Relaxed structures: Pbcn CaB2O4(101) on Cmce P(010)

1 cell of CaB2O4(101) on 4 of P(010), with [010] along [001]; the film is strained by +4.9% and +0.2% in the plane and −1.3% along its normal. The learned potential PET-MAD placed the film on the substrate, for up to three pairs of terminations. DFT then relaxed up to 6 Å on each side of the interface, with the rest of the substrate held and the rest of the film rigid, and the same atoms of each slab alone.

The interface (28 B, 14 Ca, 56 O and 80 P atoms), relaxed in r2SCAN+rVV10:
178
Lattice="0 4.4837 0 -13.1486 0 0 0 0 57.6" pbc="T T F"
P -9.87 0.436 6.679
P -6.582 0.436 6.679
P -3.295 0.436 6.679
P -0.008 0.436 6.679
P -11.513 1.893 6.686
P -8.226 1.893 6.686
P -4.939 1.893 6.686
P -1.651 1.893 6.686
P -11.512 2.674 8.776
P -8.225 2.674 8.776
P -4.938 2.674 8.776
P -1.651 2.674 8.776
P -9.87 4.137 8.771
P -6.583 4.137 8.771
P -3.296 4.137 8.771
P -0.009 4.137 8.771
P -11.505 0.387 11.991
P -8.218 0.387 11.991
P -4.931 0.387 11.991
P -1.644 0.387 11.991
P -9.861 1.855 11.991
P -6.574 1.855 11.991
P -3.287 1.855 11.991
P 0 1.855 11.991
P -9.861 2.629 14.102
P -6.574 2.629 14.102
P -3.287 2.629 14.102
P 0 2.629 14.102
P -11.505 4.097 14.102
P -8.218 4.097 14.102
P -4.931 4.097 14.102
P -1.644 4.097 14.102
P -9.861 0.387 17.321
P -6.574 0.387 17.321
P -3.287 0.387 17.321
P 0 0.387 17.321
P -11.505 1.855 17.321
P -8.218 1.855 17.321
P -4.931 1.855 17.321
P -1.644 1.855 17.321
P -11.505 2.629 19.432
P -8.218 2.629 19.432
P -4.931 2.629 19.432
P -1.644 2.629 19.432
P -9.861 4.097 19.432
P -6.574 4.097 19.432
P -3.287 4.097 19.432
P 0 4.097 19.432
P -11.505 0.387 22.651
P -8.218 0.387 22.651
P -4.931 0.387 22.651
P -1.644 0.387 22.651
P -9.861 1.855 22.651
P -6.574 1.855 22.651
P -3.287 1.855 22.651
P 0 1.855 22.651
P -9.861 2.629 24.762
P -6.574 2.629 24.762
P -3.287 2.629 24.762
P 0 2.629 24.762
P -11.505 4.097 24.762
P -8.218 4.097 24.762
P -4.931 4.097 24.762
P -1.644 4.097 24.762
P -3.313 0.341 27.913
P -1.64 1.793 27.899
P -13.14 0.31 27.955
P -9.852 0.333 28.012
P -6.595 0.328 27.978
P -11.502 1.788 27.991
P -8.223 1.813 28.03
P -4.96 1.81 27.975
P -1.662 2.555 30.005
P -3.283 4.049 30.016
P -11.52 2.564 30.104
P -4.929 2.594 30.089
P -9.88 4.035 30.122
P -0.022 4.025 30.075
P -6.571 4.072 30.103
P -8.213 2.592 30.151
O -0.263 1.553 32.576
O -1.681 4.162 32.743
B -1.47 1.075 32.762
O -2.591 1.911 33.035
O -6.2 3.783 33.187
B -2.636 3.322 33.27
Ca -4.943 1.265 33.557
Ca -11.654 1.489 33.759
B -7.211 3.364 33.898
O -3.659 3.742 34.012
O -7.323 1.947 34.137
B -8.391 1.114 34.451
O -8.188 4.191 34.512
O -9.613 1.555 34.754
O -11.884 3.608 34.759
B -13.056 3.981 35.296
O -0.083 0.9 35.419
O -0.923 3.144 35.738
O -4.816 1.272 35.843
B -1.076 1.744 35.935
Ca -9.963 3.497 36.175
Ca -3.477 3.792 36.239
O -2.135 1.331 36.603
B -5.791 1.703 36.62
O -5.868 3.11 36.855
B -6.934 3.941 37.207
O -6.719 0.867 37.261
O -10.406 1.494 37.49
O -8.139 3.504 37.544
B -11.592 1.07 37.905
O -11.825 4.145 37.867
O -12.651 1.899 38.304
B -12.753 3.309 38.506
O -3.287 3.746 38.525
Ca -1.943 1.278 38.889
Ca -8.527 1.534 38.89
B -4.293 3.313 39.27
O -0.607 3.732 39.26
O -4.41 1.904 39.462
B -5.459 1.064 39.868
O -5.233 4.138 39.901
O -8.977 3.562 40.188
O -6.652 1.485 40.261
O -10.39 0.91 40.545
B -10.17 3.984 40.578
O -11.22 3.146 40.985
O -1.875 1.317 41.186
B -11.331 1.737 41.177
Ca -7.101 3.527 41.551
Ca -0.53 3.774 41.558
O -12.338 1.306 41.921
B -2.877 1.745 41.939
O -2.972 3.156 42.142
B -4.034 3.98 42.539
O -3.804 0.906 42.575
O -7.557 1.503 42.863
O -5.227 3.547 42.917
B -8.749 1.07 43.241
O -8.982 4.145 43.202
O -9.808 1.899 43.639
B -9.91 3.309 43.841
O -0.444 3.746 43.86
Ca -12.248 1.278 44.224
Ca -5.684 1.534 44.225
B -1.45 3.313 44.605
O -10.913 3.732 44.595
O -1.567 1.904 44.797
B -2.616 1.064 45.203
O -2.39 4.138 45.236
O -3.797 1.486 45.638
O -6.052 3.5 45.574
O -7.48 0.858 45.852
B -7.258 3.935 45.908
O -8.323 3.101 46.257
O -12.017 1.359 46.493
B -8.408 1.696 46.492
Ca -10.737 3.757 46.905
Ca -4.226 3.497 46.957
B -13.089 1.771 47.133
O -9.391 1.267 47.259
O -0.111 3.17 47.308
O -0.938 0.926 47.622
B -1.114 4.011 47.756
O -2.269 3.644 48.325
O -4.524 1.588 48.452
O -5.982 4.232 48.625
B -5.763 1.152 48.697
O -6.844 1.984 48.97
O -10.724 3.758 49.135
B -6.993 3.4 49.185
Ca -2.397 1.528 49.314
Ca -9.318 1.256 49.524
O -8.054 3.81 49.822
B -11.496 3.368 50.167
O -0.663 1.488 50.548
O -11.457 1.982 50.506
B -12.564 1.094 50.677
O -12.228 4.237 50.926

The strained slab of Pbcn CaB2O4(101) alone (28 B, 14 Ca and 56 O atoms), relaxed in r2SCAN+rVV10:
98
Lattice="0 4.4837 0 -13.1486 0 0 0 0 32" pbc="T T F"
O -2.004 4.258 6.622
B -1.666 1.115 6.895
O -0.416 1.5 7.04
O -2.772 2.002 7.063
B -2.727 3.392 7.395
O -6.15 3.796 7.742
Ca -4.909 1.263 8.035
Ca -11.798 1.514 8.217
B -7.206 3.39 8.393
O -3.483 3.787 8.434
O -7.353 1.973 8.61
B -8.436 1.141 8.88
O -8.216 4.22 8.955
O -9.676 1.575 9.121
O -11.931 3.634 9.216
B -13.08 4.01 9.797
O -0.097 0.927 9.933
O -4.816 1.266 10.296
O -0.933 3.172 10.256
B -1.099 1.771 10.424
Ca -9.977 3.488 10.6
Ca -3.456 3.769 10.661
O -2.174 1.356 11.061
B -5.792 1.694 11.074
O -5.871 3.099 11.31
O -6.719 0.856 11.715
B -6.939 3.931 11.654
O -10.406 1.49 11.927
O -8.149 3.495 11.977
O -11.822 4.141 12.314
B -11.589 1.067 12.352
O -12.648 1.896 12.75
B -12.75 3.305 12.953
O -3.284 3.743 12.971
Ca -1.94 1.274 13.336
Ca -8.524 1.53 13.337
B -4.29 3.309 13.716
O -0.604 3.728 13.707
O -4.407 1.9 13.909
B -5.456 1.061 14.315
O -5.23 4.135 14.347
O -8.974 3.558 14.634
O -6.649 1.481 14.708
O -10.387 0.907 14.992
B -10.168 3.98 15.024
O -11.217 3.142 15.432
O -1.873 1.313 15.633
B -11.328 1.733 15.623
Ca -7.098 3.523 15.998
Ca -0.527 3.77 16.005
O -12.335 1.302 16.368
B -2.874 1.742 16.385
O -2.969 3.153 16.589
O -3.801 0.902 17.022
B -4.031 3.976 16.986
O -7.554 1.499 17.31
O -5.224 3.543 17.364
O -8.979 4.141 17.649
B -8.747 1.067 17.687
O -9.805 1.896 18.085
B -9.907 3.305 18.288
O -0.441 3.743 18.306
Ca -12.246 1.274 18.671
Ca -5.681 1.53 18.672
O -10.91 3.728 19.042
B -1.447 3.309 19.051
O -1.564 1.9 19.244
B -2.613 1.061 19.65
O -2.388 4.135 19.682
O -6.049 3.496 20.021
O -3.795 1.482 20.085
O -7.477 0.854 20.299
B -7.256 3.931 20.355
O -8.32 3.097 20.704
O -12.014 1.355 20.939
B -8.405 1.692 20.938
Ca -4.223 3.493 21.404
Ca -10.734 3.753 21.352
B -13.086 1.768 21.579
O -9.388 1.264 21.706
O -0.108 3.166 21.754
O -0.935 0.923 22.069
B -1.111 4.008 22.203
O -2.266 3.641 22.772
O -4.521 1.584 22.899
B -5.76 1.148 23.143
O -5.979 4.228 23.072
O -6.841 1.98 23.417
B -6.99 3.396 23.632
O -10.721 3.754 23.582
Ca -2.395 1.524 23.761
Ca -9.315 1.252 23.971
O -8.051 3.806 24.269
B -11.493 3.365 24.613
O -0.66 1.484 24.995
O -11.454 1.978 24.953
B -12.561 1.091 25.124
O -12.225 4.233 25.373
